Relaxed crystal structures

KV(SO4)2 (R-3), relaxed in r2SCAN+U:
{"group": "R-3", "cell": {"a": 4.806, "c": 23.68}, "sites": [["K", "3a", 0, 0, 0], ["V", "3b", 0, 0, 0.5], ["S", "6c", 0, 0, 0.2381], ["O", "6c", 0, 0, 0.2993], ["O", "18f", 0.0287, 0.3903, 0.8834]]}

TiVO4 (Pmc21), relaxed in r2SCAN+U:
{"group": "Pmc2_1", "cell": {"a": 2.967, "b": 4.829, "c": 9.253}, "sites": [["V", "2a", 0, 0.8389, 0.139], ["Ti", "2b", 0.5, 0.6614, 0.8665], ["O", "2a", 0, 0.8746, 0.7579], ["O", "2b", 0.5, 0.6289, 0.2268], ["O", "2a", 0, 0.5334, 0.9715], ["O", "2b", 0.5, 0.9509, 0.0192]]}

TiO2 (Pnma), no spin, relaxed in r2SCAN+U:
{"group": "Pnma", "cell": {"a": 9.451, "b": 2.972, "c": 4.879}, "sites": [["Ti", "4c", 0.1369, 0.25, 0.0726], ["O", "4c", 0.2669, 0.25, 0.3668], ["O", "4c", 0.4712, 0.25, 0.7043]]}

Ba2TiVO6 (I4mm), relaxed in r2SCAN+U:
{"group": "I4mm", "cell": {"a": 5.636, "c": 8.057}, "sites": [["Ba", "4b", 0, 0.5, 0], ["V", "2a", 0, 0, 0.2435], ["Ti", "2a", 0, 0, 0.7372], ["O", "2a", 0, 0, 0.0281], ["O", "2a", 0, 0, 0.508], ["O", "8c", 0.2525, 0.2525, 0.2604]]}

BaPbV2O6 (I4mm), relaxed in r2SCAN+U:
{"group": "I4mm", "cell": {"a": 5.432, "c": 9.276}, "sites": [["Pb", "2a", 0, 0, 0], ["Ba", "2a", 0, 0, 0.5462], ["V", "4b", 0, 0.5, 0.2921], ["O", "4b", 0, 0.5, 0.1128], ["O", "8c", 0.2548, 0.2548, 0.3449]]}

BaPbV2O6 (Pmm2), relaxed in r2SCAN+U:
{"group": "Pmm2", "cell": {"a": 7.721, "b": 3.872, "c": 4.463}, "sites": [["Pb", "1a", 0, 0, 0], ["Ba", "1c", 0.5, 0, 0.0929], ["V", "2f", 0.2499, 0.5, 0.5737], ["O", "2f", 0.2509, 0.5, 0.2001], ["O", "2e", 0.2466, 0, 0.6744], ["O", "1b", 0, 0.5, 0.6886], ["O", "1d", 0.5, 0.5, 0.6553]]}

Pb2ZrVO6 (I4mm), relaxed in r2SCAN+U:
{"group": "I4mm", "cell": {"a": 5.654, "c": 8.523}, "sites": [["Pb", "4b", 0, 0.5, 0], ["V", "2a", 0, 0, 0.2865], ["Zr", "2a", 0, 0, 0.7752], ["O", "2a", 0, 0, 0.0875], ["O", "2a", 0, 0, 0.5512], ["O", "8c", 0.2442, 0.2442, 0.3282]]}

Zn2V2O7 (C2/m), relaxed in r2SCAN+U:
{"group": "C2/m", "cell": {"a": 6.545, "b": 8.45, "c": 4.983, "beta": 105.1}, "sites": [["Zn", "4h", 0, 0.3146, 0.5], ["V", "4i", 0.2367, 0, 0.8997], ["O", "2a", 0, 0, 0], ["O", "4i", 0.4231, 0, 0.2232], ["O", "8j", 0.2226, 0.1672, 0.7087]]}
